Relaxed structures from a DFT study of interstitial H in amorphous In-Zn oxide (In:Zn = 2:1)

They can include metastable forms and reference structures, such as a clean host or a free molecule. Learned potentials proposed many of the starting structures, and made any amorphous part.

A periodic cell (HIn48O96Zn24, charge +1), relaxed in r2SCAN:
169
Lattice="13.0532 0 0 0 13.0532 0 0 0 13.0532" pbc="T T T"
O 9.816 8.942 0.213
Zn 4.413 4.576 0.294
O 0.144 7.849 0.305
In 0.953 12.117 0.341
O 6.701 3.678 0.359
O 5.189 6.326 0.522
Zn 10.206 10.874 0.477
O 4.754 11.443 0.523
O 5.24 1.001 0.663
Zn 6.585 10.61 0.734
In 11.103 0.767 0.803
O 9.265 12.797 0.781
Zn 3.436 7.202 0.944
O 11.981 11.835 0.855
O 12.608 4.978 1.041
O 2.625 5.474 1.038
In 7.311 5.532 1.043
O 2.482 0.452 1.119
O 9.407 4.609 1.086
O 12.96 1.633 1.179
O 3.305 8.994 1.423
O 7.872 7.458 1.649
O 3.971 3.199 1.705
Zn 5.861 2.547 1.76
Zn 7.955 0.13 2.12
In 0.022 6.944 2.139
In 4.323 12.817 2.107
Zn 8.86 3.055 2.324
In 12.348 3.312 2.317
Zn 9.643 8.447 2.258
O 7.15 11.41 2.298
O 10.55 2.068 2.408
O 1.171 11.515 2.395
O 11.017 7.135 2.527
O 10.224 10.392 2.504
O 7.372 1.883 2.748
In 1.019 0.745 2.754
Zn 10.151 5.51 2.84
In 12.236 10.805 2.837
In 2.678 4.375 2.946
O 6.382 5.458 3.039
O 0.423 8.891 3.01
In 2.449 9.914 3.047
O 1.066 2.991 3.432
In 6.634 7.568 3.366
O 1.269 5.91 3.475
O 3.904 11.452 3.585
O 12.27 13.016 3.728
O 8.969 4.324 3.841
O 11.594 4.502 3.812
O 8.361 8.785 3.85
In 8.608 10.888 3.837
O 8.936 12.984 3.945
O 2.476 0.891 4.131
Zn 10.603 0.938 4.126
O 5.241 0.861 4.422
O 5.195 8.62 4.454
Zn 5.259 10.527 4.651
O 3.508 3.982 4.926
In 7.25 4.811 4.869
O 12.175 10.355 4.942
In 7.249 0.711 4.956
In 0.036 5.269 5.069
In 0.412 8.674 5.13
O 2.332 9.451 5.062
O 6.88 11.448 5.059
Zn 4.798 2.561 5.326
Zn 10.235 3.743 5.278
In 1.778 2.371 5.447
O 7.092 6.827 5.391
Zn 12.831 12.222 5.383
In 3.559 12.808 5.43
O 10.137 1.871 5.774
In 8.684 8.186 5.813
O 6.681 2.991 5.893
O 9.298 10.355 5.994
O 0.537 6.94 6.132
O 1.503 12.152 6.282
O 1.22 4.141 6.442
O 11.603 4.601 6.437
In 5.375 7.864 6.432
O 4.427 11.26 6.483
O 3.469 1.608 6.601
O 0.155 1.662 6.63
O 8.805 4.839 6.58
O 10.501 7.777 6.575
In 11.222 10.054 6.813
O 7.954 0.129 6.944
In 3.03 5.047 6.889
In 7.565 10.997 6.947
In 2.373 10.25 7.005
O 11.593 12.288 7.02
O 4.92 5.936 7.143
O 7.168 8.838 7.228
O 0.329 9.435 7.327
In 10.065 0.625 7.463
In 10.429 5.9 7.592
In 7.793 3.484 7.69
O 3.972 8.899 7.68
In 12.6 3.306 7.751
In 0.449 0.033 7.92
Zn 0.672 7.396 8.05
O 2.262 6.235 8.473
O 3.631 3.757 8.632
In 4.712 11.458 8.611
In 3.591 1.688 8.714
O 8.861 2.055 8.721
O 2.679 11.519 8.715
O 5.252 0.49 8.771
O 10.919 9.833 8.831
Zn 5.226 5.038 8.867
O 12.01 6.788 8.869
Zn 7.59 7.945 8.942
O 6.822 11.276 8.88
In 7.336 0.44 9.002
O 10.906 4.22 8.982
O 9.054 6.665 9.141
O 1.677 1.123 9.327
O 11.821 1.409 9.277
O 6.691 3.963 9.376
In 3.534 7.782 9.372
Zn 12.999 9.82 9.357
O 9.33 12.632 9.396
O 0.648 3.849 9.46
O 0.071 11.747 9.541
O 1.588 8.638 9.615
Zn 9.548 10.761 9.842
In 10.588 8.048 9.905
O 5.845 8.17 9.857
In 2.521 4.729 10.206
In 10.29 2.686 10.274
In 12.298 5.296 10.333
O 4.303 5.968 10.328
O 8.572 9.137 10.279
In 2.018 12.307 10.519
In 11.622 12.706 10.635
In 6.641 10.013 10.703
O 4.711 10.957 10.765
In 0.403 2.246 10.87
Zn 8.887 5.749 10.868
O 12.218 8.833 11.008
O 7.024 1.091 11.074
O 3.553 0.577 11.273
O 1.078 5.937 11.297
In 6.532 3.16 11.362
O 8.719 3.783 11.367
O 11.806 3.604 11.604
O 10.731 6.338 11.582
In 1.146 8.087 11.572
O 10.279 11.412 11.575
O 0.354 0.297 11.718
O 4.492 3.437 11.729
In 5.512 7.125 11.688
O 10.436 1.168 11.785
O 3.381 8.076 11.788
In 8.731 12.948 11.803
In 5.361 12.788 11.92
O 1.849 3.284 11.989
O 7.539 6.449 12.027
O 7.171 11.601 12.041
O 1.861 10.821 12.06
H 8.88 3.784 12.335
O 6.303 9.048 12.614
In 3.731 9.972 12.579
Zn 11.417 8.108 12.697
Zn 8.119 8.192 12.832
In 3.322 1.986 12.89
Zn 1.137 4.862 12.973
Zn 10.973 4.875 12.99

A periodic cell (HIn48O96Zn24, charge +1), relaxed in HSE06:
169
Lattice="13.0532 0 0 0 13.0532 0 0 0 13.0532" pbc="T T T"
O 9.831 8.94 0.212
Zn 4.408 4.581 0.298
O 0.147 7.818 0.295
In 0.931 12.148 0.337
O 6.724 3.68 0.361
O 5.194 6.328 0.499
Zn 10.217 10.872 0.474
O 4.76 11.418 0.487
O 5.214 0.97 0.659
Zn 6.59 10.607 0.711
In 11.088 0.767 0.798
O 9.268 12.786 0.755
Zn 3.443 7.219 0.911
O 11.978 11.848 0.862
O 12.612 4.944 1.044
O 2.627 5.479 1.047
In 7.308 5.538 1.042
O 2.457 0.47 1.107
O 9.407 4.602 1.096
O 12.942 1.604 1.208
O 3.294 9.017 1.427
Zn 5.865 2.522 1.727
O 3.967 3.197 1.694
O 7.878 7.457 1.654
In 4.251 12.764 2.02
Zn 7.967 0.093 2.112
In 0.024 6.95 2.137
Zn 8.848 3.039 2.345
In 12.353 3.294 2.323
Zn 9.675 8.43 2.253
O 7.192 11.359 2.288
O 10.548 2.053 2.403
O 1.167 11.527 2.379
O 11.035 7.107 2.543
O 10.249 10.379 2.516
O 7.365 1.839 2.727
In 1.013 0.737 2.769
Zn 10.168 5.472 2.836
In 2.674 4.367 2.94
In 12.24 10.823 2.85
O 6.419 5.48 3.046
O 0.418 8.905 3.008
In 2.434 9.931 3.031
O 1.076 2.98 3.42
In 6.666 7.567 3.38
O 1.253 5.897 3.457
O 3.904 11.484 3.562
O 12.279 12.998 3.747
O 11.602 4.465 3.821
In 8.621 10.848 3.829
O 8.969 4.306 3.863
O 8.399 8.756 3.865
O 8.935 12.94 3.95
Zn 10.596 0.922 4.12
O 2.442 0.881 4.163
O 5.227 8.614 4.456
O 5.263 0.887 4.555
Zn 5.226 10.527 4.648
In 7.234 0.581 4.95
O 3.498 3.994 4.92
In 7.267 4.829 4.88
O 2.324 9.505 5.044
O 12.177 10.355 4.959
In 0.027 5.28 5.052
In 0.428 8.702 5.12
O 6.885 11.396 5.061
Zn 10.234 3.732 5.302
In 1.771 2.386 5.446
Zn 4.818 2.601 5.402
O 7.104 6.83 5.407
Zn 12.835 12.219 5.413
In 3.567 12.844 5.444
O 10.162 1.851 5.777
In 8.684 8.184 5.83
O 6.632 3.142 5.982
O 9.297 10.348 6.01
O 0.478 6.966 6.09
O 1.494 12.172 6.332
O 1.221 4.166 6.415
O 11.611 4.622 6.435
In 5.379 7.86 6.423
O 4.406 11.286 6.486
O 3.439 1.636 6.615
O 8.832 4.849 6.608
O 10.477 7.792 6.622
O 0.167 1.693 6.659
In 11.223 10.054 6.817
O 7.944 0.106 6.937
In 3.037 5.044 6.873
In 2.378 10.274 7.003
In 7.565 10.973 6.954
O 11.577 12.3 7.039
O 4.892 5.963 7.164
O 7.163 8.83 7.227
O 0.352 9.431 7.334
In 10.032 0.617 7.447
In 10.434 5.901 7.595
O 3.949 8.873 7.633
In 12.612 3.344 7.733
In 7.789 3.535 7.724
In 0.419 0.061 7.94
Zn 0.657 7.395 8.016
O 2.244 6.233 8.438
O 3.618 3.769 8.635
In 4.708 11.499 8.615
In 3.581 1.708 8.707
O 8.847 2.062 8.701
O 2.694 11.476 8.748
O 5.245 0.52 8.768
O 10.941 9.841 8.828
Zn 5.207 5.043 8.883
O 12.011 6.768 8.869
Zn 7.594 7.953 8.949
O 6.795 11.282 8.858
In 7.327 0.446 8.991
O 10.915 4.2 8.972
O 9.072 6.677 9.156
O 1.691 1.12 9.329
O 11.837 1.395 9.319
In 3.528 7.773 9.321
O 0.641 3.852 9.447
O 6.695 4.004 9.407
Zn 13.031 9.829 9.362
O 9.29 12.641 9.392
O 1.609 8.619 9.64
O 0.082 11.761 9.552
Zn 9.572 10.774 9.836
In 10.603 8.053 9.866
O 5.834 8.17 9.855
In 2.486 4.759 10.167
In 10.295 2.672 10.261
In 12.276 5.282 10.331
O 4.262 5.994 10.325
O 8.568 9.165 10.25
In 2.025 12.323 10.515
In 6.637 10.016 10.692
In 11.648 12.72 10.658
O 4.724 10.96 10.762
In 0.406 2.257 10.856
Zn 8.892 5.753 10.882
O 12.224 8.801 10.988
O 7.026 1.094 11.065
O 3.561 0.567 11.283
O 1.056 5.912 11.287
In 6.546 3.159 11.372
O 8.736 3.776 11.361
O 11.808 3.591 11.587
O 10.74 6.321 11.585
In 1.141 8.036 11.563
O 10.301 11.432 11.559
O 0.359 0.321 11.718
O 4.522 3.424 11.746
In 5.509 7.137 11.678
O 10.424 1.173 11.787
O 3.362 8.069 11.842
In 8.738 12.945 11.78
In 5.368 12.783 11.902
O 1.859 3.279 11.966
O 7.532 6.448 12.027
O 7.174 11.612 12.016
O 1.868 10.879 12.071
H 8.888 3.773 12.325
O 6.33 9.043 12.588
In 3.696 9.977 12.564
Zn 11.417 8.081 12.671
Zn 8.126 8.183 12.841
In 3.33 1.992 12.871
Zn 1.148 4.848 12.976
Zn 10.979 4.855 12.993

A periodic cell (In48O96Zn24), relaxed in r2SCAN:
168
Lattice="13.0532 0 0 0 13.0532 0 0 0 13.0532" pbc="T T T"
O 9.832 8.924 0.217
Zn 4.514 4.547 0.296
O 0.14 7.86 0.309
In 0.963 12.136 0.333
O 6.674 3.712 0.434
O 5.187 6.338 0.528
Zn 10.225 10.86 0.464
O 4.754 11.441 0.52
O 5.271 0.99 0.678
Zn 6.587 10.605 0.732
In 11.101 0.767 0.784
O 11.99 11.836 0.848
O 9.27 12.784 0.776
Zn 3.428 7.179 0.942
O 12.55 4.984 0.999
O 2.621 5.452 1.022
In 7.374 5.546 1.037
O 2.495 0.473 1.11
O 12.959 1.63 1.162
O 9.426 4.689 1.21
O 3.304 8.979 1.414
O 7.869 7.496 1.64
O 3.981 3.187 1.711
Zn 5.871 2.534 1.794
Zn 7.967 0.124 2.117
In 0.004 6.935 2.129
In 4.324 12.818 2.103
Zn 8.859 3.08 2.332
In 12.343 3.324 2.283
Zn 9.651 8.441 2.259
O 7.154 11.405 2.296
O 10.547 2.071 2.386
O 1.182 11.523 2.383
O 10.23 10.391 2.498
In 1.023 0.76 2.742
O 11.04 7.175 2.67
O 7.391 1.872 2.773
In 12.244 10.807 2.826
In 2.675 4.368 2.924
Zn 10.175 5.529 2.896
O 6.411 5.473 3.043
O 0.436 8.896 2.997
In 2.45 9.913 3.034
O 1.065 2.984 3.407
In 6.638 7.572 3.365
O 1.26 5.903 3.459
O 3.903 11.45 3.579
O 12.279 13.014 3.72
O 11.61 4.476 3.814
In 8.611 10.882 3.833
O 8.98 4.314 3.884
O 8.363 8.782 3.859
O 8.945 12.973 3.942
O 2.463 0.886 4.139
Zn 10.608 0.939 4.102
O 5.236 0.857 4.411
O 5.194 8.617 4.456
Zn 5.256 10.525 4.649
In 7.254 0.723 4.941
O 3.497 3.979 4.915
In 7.254 4.815 4.877
O 12.176 10.355 4.934
In 0.03 5.276 5.063
In 0.411 8.672 5.114
O 2.328 9.461 5.055
O 6.88 11.44 5.051
Zn 4.796 2.563 5.321
Zn 10.24 3.73 5.295
In 1.778 2.38 5.442
O 7.09 6.831 5.403
Zn 12.835 12.223 5.379
In 3.559 12.812 5.431
O 10.153 1.855 5.759
In 8.687 8.183 5.821
O 6.682 2.98 5.87
O 9.301 10.352 5.996
O 0.565 6.942 6.121
O 1.501 12.154 6.289
O 1.21 4.146 6.434
O 11.6 4.614 6.43
In 5.378 7.861 6.437
O 4.423 11.259 6.478
O 3.472 1.613 6.6
O 0.155 1.671 6.626
O 8.795 4.84 6.6
O 10.508 7.771 6.571
In 11.225 10.047 6.81
O 7.947 0.119 6.928
In 3.013 5.061 6.882
In 7.565 10.999 6.942
In 2.367 10.249 7.004
O 11.596 12.282 7.014
O 4.905 5.935 7.144
O 7.169 8.839 7.235
O 0.323 9.431 7.319
In 10.064 0.618 7.452
In 10.422 5.894 7.603
In 7.778 3.477 7.691
O 3.969 8.897 7.677
In 12.584 3.307 7.755
In 0.443 0.046 7.921
Zn 0.661 7.402 8.047
O 2.253 6.249 8.472
O 3.582 3.766 8.62
In 4.714 11.457 8.608
In 3.611 1.703 8.722
O 8.871 2.029 8.667
O 2.682 11.502 8.718
O 5.254 0.482 8.756
O 10.912 9.813 8.828
Zn 5.197 5.009 8.872
O 12.008 6.789 8.87
O 6.822 11.275 8.878
In 7.34 0.452 8.994
O 10.932 4.212 8.964
Zn 7.587 7.936 8.952
O 9.047 6.664 9.146
O 1.691 1.122 9.319
O 11.823 1.418 9.271
O 6.582 3.83 9.31
In 3.53 7.788 9.377
Zn 12.984 9.818 9.359
O 9.335 12.617 9.384
O 0.644 3.856 9.458
O 0.069 11.746 9.534
O 1.581 8.648 9.613
Zn 9.551 10.751 9.839
In 10.574 8.029 9.919
O 5.837 8.168 9.856
In 2.498 4.745 10.201
In 10.23 2.715 10.29
In 12.284 5.294 10.343
O 4.294 5.964 10.327
O 8.567 9.136 10.293
In 2.023 12.31 10.513
In 11.618 12.717 10.618
In 6.637 10.014 10.7
O 4.715 10.963 10.763
In 0.399 2.251 10.861
Zn 8.867 5.657 10.857
O 12.213 8.831 11.007
O 7.047 1.066 11.074
O 3.565 0.571 11.27
O 8.735 3.794 11.252
O 1.065 5.947 11.299
In 6.706 3.192 11.404
O 11.815 3.591 11.602
O 10.73 6.339 11.578
In 1.14 8.095 11.572
O 10.288 11.402 11.568
O 0.365 0.299 11.704
O 4.606 3.4 11.736
In 5.513 7.117 11.69
O 10.457 1.147 11.774
O 3.375 8.082 11.768
In 8.74 12.939 11.797
In 5.381 12.797 11.919
O 1.878 3.295 11.961
O 7.543 6.465 12.017
O 7.18 11.587 12.048
O 1.868 10.826 12.061
O 6.292 9.049 12.608
In 3.738 9.969 12.575
Zn 11.41 8.051 12.678
Zn 8.126 8.201 12.807
In 3.367 2.005 12.868
Zn 10.826 4.753 12.932
Zn 1.111 4.857 12.971

A periodic cell (HIn48O96Zn24, net moment 1 μB), relaxed in r2SCAN:
169
Lattice="13.0532 0 0 0 13.0532 0 0 0 13.0532" pbc="T T T"
O 9.846 8.899 0.199
Zn 4.522 4.548 0.312
O 0.15 7.835 0.316
O 6.681 3.69 0.429
Zn 10.238 10.819 0.449
In 0.941 12.178 0.353
O 5.202 6.334 0.524
O 4.735 11.451 0.564
O 5.249 1.003 0.679
Zn 6.56 10.583 0.7
In 11.08 0.718 0.8
O 9.247 12.705 0.807
Zn 3.427 7.188 0.915
O 11.987 11.794 0.854
O 12.559 4.946 1.006
O 2.628 5.446 1.028
In 7.379 5.537 0.998
O 2.452 0.524 1.125
O 12.952 1.54 1.218
O 9.421 4.68 1.19
O 3.34 8.979 1.475
O 7.917 7.478 1.613
O 4 3.181 1.722
Zn 5.898 2.513 1.797
In 0.027 6.915 2.139
In 4.223 12.885 2.087
Zn 7.958 0.002 2.166
O 10.536 2.071 2.341
Zn 8.851 3.068 2.299
In 12.369 3.278 2.285
Zn 9.666 8.42 2.258
O 7.119 11.225 2.353
O 1.226 11.502 2.39
O 10.27 10.349 2.502
O 11.061 7.152 2.652
In 1.033 0.714 2.821
O 7.427 1.807 2.753
In 12.286 10.755 2.818
In 2.687 4.345 2.931
Zn 10.184 5.509 2.869
O 6.438 5.46 3.015
O 0.467 8.877 3.025
In 2.512 9.912 3.098
In 6.679 7.556 3.31
O 1.105 2.917 3.422
O 1.267 5.861 3.468
O 4.007 11.463 3.562
O 12.286 12.913 3.732
O 11.614 4.459 3.79
Zn 5.744 10.602 3.802
O 8.977 4.299 3.863
O 8.403 8.778 3.876
O 9.071 12.961 3.889
In 8.805 10.871 3.96
Zn 10.665 0.991 4.105
O 2.533 0.77 4.189
O 5.271 8.755 4.267
O 5.335 0.904 4.426
H 11.862 2.061 4.728
In 7.396 0.828 4.934
O 3.504 3.962 4.925
In 7.265 4.847 4.869
O 6.973 11.566 4.901
O 12.102 10.302 4.954
In 0.025 5.231 5.06
In 0.392 8.664 5.138
O 2.305 9.497 5.108
Zn 4.829 2.574 5.331
Zn 10.219 3.707 5.276
O 7.011 6.864 5.379
Zn 12.84 12.134 5.406
In 3.81 12.738 5.431
In 1.834 2.307 5.465
O 9.792 1.828 5.728
O 6.694 3.032 5.876
In 8.592 8.221 5.873
O 0.529 6.913 6.114
O 9.16 10.388 6.112
In 5.271 7.981 6.285
O 1.493 12.13 6.336
O 1.21 4.099 6.418
O 11.571 4.574 6.417
O 3.531 1.566 6.607
O 0.14 1.662 6.623
O 8.781 4.876 6.582
O 10.435 7.796 6.583
O 4.799 11.41 6.679
In 11.126 10.023 6.829
In 2.978 5.09 6.856
In 7.16 11.038 6.861
O 7.831 0.11 6.958
O 11.549 12.288 6.999
O 4.817 6.063 7.129
In 2.288 10.255 7.077
O 7.024 8.868 7.221
O 0.273 9.4 7.343
In 9.946 0.529 7.42
In 10.406 5.902 7.588
O 3.866 8.898 7.577
In 7.794 3.493 7.691
In 12.582 3.306 7.765
In 0.41 0.047 7.934
Zn 0.622 7.4 8.045
O 2.195 6.249 8.462
O 3.576 3.805 8.587
In 3.586 1.747 8.71
O 8.86 2.024 8.663
Zn 5.19 5.062 8.812
O 2.647 11.5 8.759
In 4.676 11.575 8.755
O 11.972 6.791 8.861
Zn 7.522 7.953 8.925
O 10.891 9.817 8.856
In 7.332 0.455 9.037
O 5.233 0.571 8.969
O 10.912 4.215 8.956
O 6.819 11.318 8.95
O 9.002 6.683 9.118
O 1.684 1.129 9.319
O 11.85 1.447 9.315
O 6.586 3.909 9.294
In 3.53 7.777 9.287
Zn 12.954 9.808 9.38
O 9.372 12.638 9.382
O 0.635 3.867 9.455
O 0.031 11.744 9.536
O 1.616 8.672 9.626
O 5.77 8.198 9.841
Zn 9.486 10.757 9.811
In 10.536 8.03 9.928
In 2.482 4.763 10.184
In 10.22 2.704 10.289
In 12.264 5.299 10.337
O 4.266 5.99 10.296
O 8.527 9.128 10.279
In 1.965 12.318 10.542
In 11.565 12.715 10.606
In 6.608 10.02 10.705
Zn 8.838 5.65 10.813
O 4.68 10.962 10.833
In 0.378 2.251 10.854
O 12.217 8.796 11
O 7.06 1.076 11.117
O 8.722 3.793 11.232
O 3.502 0.54 11.347
O 1.048 5.946 11.293
In 6.692 3.206 11.386
O 11.798 3.59 11.594
O 10.707 6.332 11.564
In 1.153 8.088 11.573
O 10.243 11.39 11.561
O 0.32 0.3 11.707
O 4.597 3.418 11.728
In 5.48 7.126 11.679
O 10.428 1.138 11.806
In 8.717 12.93 11.841
O 3.353 8.062 11.883
In 5.355 12.814 11.941
O 1.859 3.3 11.952
O 7.519 6.458 11.983
O 1.829 10.835 12.094
O 7.144 11.591 12.074
O 6.304 9.025 12.594
In 3.687 9.984 12.628
Zn 11.424 8.013 12.678
Zn 8.14 8.184 12.773
In 3.348 2.035 12.864
Zn 10.829 4.735 12.929
Zn 1.117 4.866 12.97

A periodic cell (HIn48O96Zn24, net moment 1 μB), relaxed in HSE06:
169
Lattice="13.0532 0 0 0 13.0532 0 0 0 13.0532" pbc="T T T"
O 9.846 8.913 0.217
Zn 4.523 4.567 0.295
O 0.135 7.82 0.309
In 0.897 12.18 0.317
O 6.67 3.703 0.413
Zn 10.224 10.835 0.444
O 5.203 6.352 0.507
O 4.731 11.447 0.486
O 5.203 0.993 0.634
Zn 6.549 10.612 0.701
In 11.046 0.738 0.786
O 9.216 12.733 0.791
Zn 3.441 7.218 0.888
O 11.959 11.825 0.855
O 12.536 4.936 1.002
O 2.618 5.481 1.023
In 7.393 5.526 1
O 2.413 0.528 1.058
O 12.908 1.561 1.194
O 9.413 4.635 1.224
O 3.32 9.019 1.43
O 7.922 7.457 1.625
O 3.97 3.194 1.682
Zn 5.866 2.507 1.753
In 4.16 12.831 1.972
In 13.051 6.931 2.135
Zn 7.927 0.007 2.154
Zn 8.829 3.019 2.347
In 12.349 3.286 2.273
Zn 9.685 8.407 2.261
O 1.191 11.516 2.346
O 10.536 2.031 2.389
O 7.072 11.231 2.401
O 10.254 10.372 2.517
O 7.361 1.78 2.743
O 11.046 7.11 2.686
In 0.998 0.72 2.762
In 12.269 10.764 2.814
In 2.673 4.373 2.886
Zn 10.194 5.444 2.899
O 6.491 5.442 3.022
O 0.446 8.887 3.008
In 2.47 9.932 3.033
In 6.699 7.523 3.322
O 1.092 2.935 3.368
O 1.233 5.862 3.44
O 3.972 11.494 3.501
O 12.304 12.937 3.749
O 11.635 4.397 3.835
O 8.998 4.215 3.921
O 8.406 8.762 3.874
Zn 5.645 10.568 3.884
In 8.739 10.844 3.928
O 8.957 12.948 3.959
Zn 10.629 0.882 4.056
O 2.437 0.791 4.165
O 5.291 8.69 4.288
O 5.251 0.918 4.521
In 7.222 0.627 4.941
O 3.466 3.981 4.891
In 7.289 4.82 4.878
O 12.126 10.281 4.936
O 2.303 9.561 5.039
O 6.899 11.459 5.029
In 0.033 5.263 5.055
In 0.447 8.677 5.127
Zn 10.271 3.694 5.326
In 1.862 2.402 5.358
Zn 4.823 2.619 5.417
O 7.066 6.829 5.386
Zn 12.857 12.082 5.386
In 3.673 12.784 5.402
O 10.578 1.794 5.811
In 8.64 8.178 5.844
O 6.658 3.099 5.946
H 12.164 1.643 6.113
O 0.602 6.926 6.088
O 9.25 10.355 6.057
In 5.314 7.934 6.298
O 1.469 12.177 6.348
O 1.203 4.082 6.422
O 11.617 4.651 6.445
O 3.427 1.624 6.594
O 0.02 1.708 6.551
O 8.838 4.826 6.603
O 10.461 7.788 6.588
O 4.405 11.347 6.631
In 11.197 9.992 6.822
O 7.956 0.121 6.906
In 2.969 5.098 6.865
In 7.433 10.978 6.936
In 2.412 10.3 7.008
O 11.597 12.266 7.018
O 4.831 6.01 7.089
O 7.095 8.84 7.203
O 0.332 9.419 7.318
In 10.035 0.572 7.476
O 3.864 8.803 7.544
In 10.407 5.913 7.605
In 7.749 3.556 7.737
In 12.586 3.402 7.798
In 0.393 13.045 7.94
Zn 0.639 7.414 8.029
O 2.2 6.236 8.465
O 8.845 2.054 8.626
O 3.564 3.807 8.603
In 3.555 1.756 8.695
In 4.665 11.627 8.685
O 5.247 0.611 8.79
Zn 5.161 5.082 8.82
O 10.914 9.813 8.835
O 2.638 11.459 8.8
O 11.988 6.786 8.866
Zn 7.537 7.96 8.938
O 6.784 11.34 8.88
In 7.339 0.48 8.979
O 10.918 4.231 8.971
O 9.028 6.696 9.132
O 1.632 1.141 9.248
O 11.792 1.431 9.245
O 6.6 3.999 9.345
In 3.515 7.787 9.293
Zn 13 9.816 9.37
O 9.336 12.644 9.367
O 0.633 3.872 9.469
O 1.601 8.638 9.645
O 0.018 11.749 9.571
O 5.782 8.211 9.847
Zn 9.542 10.767 9.821
In 10.557 8.038 9.9
In 2.484 4.779 10.189
O 8.526 9.169 10.248
In 10.206 2.716 10.274
O 4.251 6.021 10.303
In 12.252 5.311 10.359
In 1.969 12.351 10.523
In 11.572 12.749 10.615
In 6.61 10.039 10.691
Zn 8.835 5.655 10.823
O 4.709 11.001 10.778
In 0.369 2.278 10.861
O 12.208 8.79 10.994
O 7.039 1.08 11.063
O 3.527 0.594 11.245
O 8.724 3.789 11.231
O 1.035 5.934 11.292
In 6.689 3.212 11.384
O 11.792 3.58 11.575
O 10.707 6.322 11.576
In 1.133 8.055 11.571
O 10.25 11.432 11.557
O 0.319 0.338 11.682
O 4.599 3.432 11.719
In 5.499 7.143 11.672
O 10.412 1.151 11.791
In 8.704 12.947 11.812
O 1.858 3.309 11.936
O 3.341 8.082 11.86
In 5.354 12.824 11.889
O 7.524 6.463 11.998
O 1.84 10.894 12.075
O 7.145 11.609 12.06
O 6.323 9.046 12.581
In 3.669 9.997 12.568
Zn 11.408 8.013 12.659
In 3.352 2.05 12.818
Zn 8.131 8.187 12.803
Zn 10.809 4.729 12.932
Zn 1.112 4.871 12.977
